Relaxed structures: F-43m YPtSb(100) on Fm-3m PbS(100)

4 cells of YPtSb(100) on 5 of PbS(100), with [01-1] along [01-3]; the film is strained by +1.2% and +1.2% in the plane and −0.9% along its normal. The learned potential PET-MAD placed the film on the substrate, for up to three pairs of terminations. DFT then relaxed up to 6 Å on each side of the interface, with the rest of the substrate held and the rest of the film rigid, and the same atoms of each slab alone.

The strained slab of F-43m YPtSb(100) alone (28 Pt, 28 Sb and 28 Y atoms), relaxed in r2SCAN+rVV10:
84
Lattice="4.2033 8.4066 0 -8.4066 4.2033 0 0 0 35.84" pbc="T T F"
Pt 0.997 3.112 7.153
Pt -1.104 9.417 7.154
Sb -1.177 4.199 8.128
Sb -5.234 6.228 8.127
Sb 1.07 8.329 8.127
Sb -3.278 10.504 8.128
Y -0.115 0.886 8.2
Y -4.194 3.236 8.2
Y 2.111 5.338 8.2
Y -2.216 7.191 8.2
Pt -2.156 2.061 9.833
Pt -6.359 4.162 9.833
Pt -0.054 6.264 9.833
Pt -4.257 8.366 9.833
Sb -0.056 1.005 11.419
Sb -4.256 3.114 11.419
Y -1.099 4.159 11.413
Sb 2.049 5.216 11.42
Y -5.315 6.267 11.413
Sb -2.158 7.31 11.419
Y 0.99 8.368 11.413
Y -3.2 10.464 11.413
Pt 0.996 3.11 13.04
Pt -3.207 5.211 13.04
Pt 3.098 7.313 13.04
Pt -1.106 9.415 13.04
Y -0.057 1.008 14.665
Y -4.26 3.109 14.665
Sb -1.108 4.16 14.665
Y 2.045 5.211 14.665
Sb -5.312 6.262 14.665
Y -2.159 7.313 14.665
Sb 0.993 8.364 14.665
Sb -3.21 10.465 14.665
Pt -2.157 2.059 16.293
Pt -6.36 4.16 16.293
Pt -0.055 6.262 16.293
Pt -4.258 8.364 16.293
Sb -0.058 1.008 17.919
Sb -4.261 3.11 17.919
Y -1.108 4.16 17.919
Sb 2.044 5.211 17.919
Y -5.311 6.262 17.919
Sb -2.159 7.313 17.919
Y 0.994 8.364 17.919
Y -3.21 10.465 17.919
Pt 0.996 3.11 19.546
Pt -3.207 5.211 19.546
Pt 3.098 7.313 19.546
Pt -1.106 9.415 19.546
Y -0.057 1.008 21.172
Y -4.26 3.109 21.172
Sb -1.108 4.16 21.172
Y 2.045 5.211 21.172
Sb -5.312 6.262 21.172
Y -2.159 7.313 21.172
Sb 0.993 8.364 21.172
Sb -3.21 10.465 21.172
Pt -2.157 2.059 22.8
Pt -6.36 4.16 22.8
Pt -0.055 6.262 22.8
Pt -4.258 8.364 22.8
Sb -0.056 1.007 24.407
Sb -4.26 3.11 24.406
Y -1.106 4.162 24.404
Sb 2.044 5.212 24.406
Y -5.311 6.261 24.405
Sb -2.157 7.312 24.407
Y 0.994 8.362 24.405
Y -3.207 10.467 24.404
Pt 0.994 3.109 26.035
Pt -3.209 5.211 26.033
Pt 3.096 7.312 26.033
Pt -1.108 9.414 26.035
Y 0.052 0.953 27.628
Y -4.377 3.168 27.631
Y 1.928 5.269 27.631
Y -2.049 7.258 27.628
Sb -1.081 4.22 27.695
Sb -5.344 6.199 27.694
Sb 0.961 8.3 27.694
Sb -3.183 10.524 27.695
Pt -2.165 2.057 28.718
Pt -4.266 8.362 28.718
